Relaxed structures from a DFT study of a free-standing 0.51 nm thick (110) film of Cu (Fm-3m); 4 atomic layers

They can include metastable forms, forms that only their symmetry keeps from distorting, and reference structures, such as a clean host or a free molecule. Many lattices were held, and may come from another functional.

A film (4 Cu atoms), relaxed in PBEsol:
4
Lattice="2.5284 0 0 0 3.5756 0 0 0 18.8" pbc="T T F"
Cu 1.264 1.788 7.604
Cu 0 0 8.712
Cu 1.264 1.788 10.088
Cu 0 0 11.196

A film (4 Cu atoms), relaxed in r2SCAN:
4
Lattice="2.5284 0 0 0 3.5756 0 0 0 18.8" pbc="T T F"
Cu 1.264 1.788 7.6
Cu 0 0 8.712
Cu 1.264 1.788 10.088
Cu 0 0 11.2
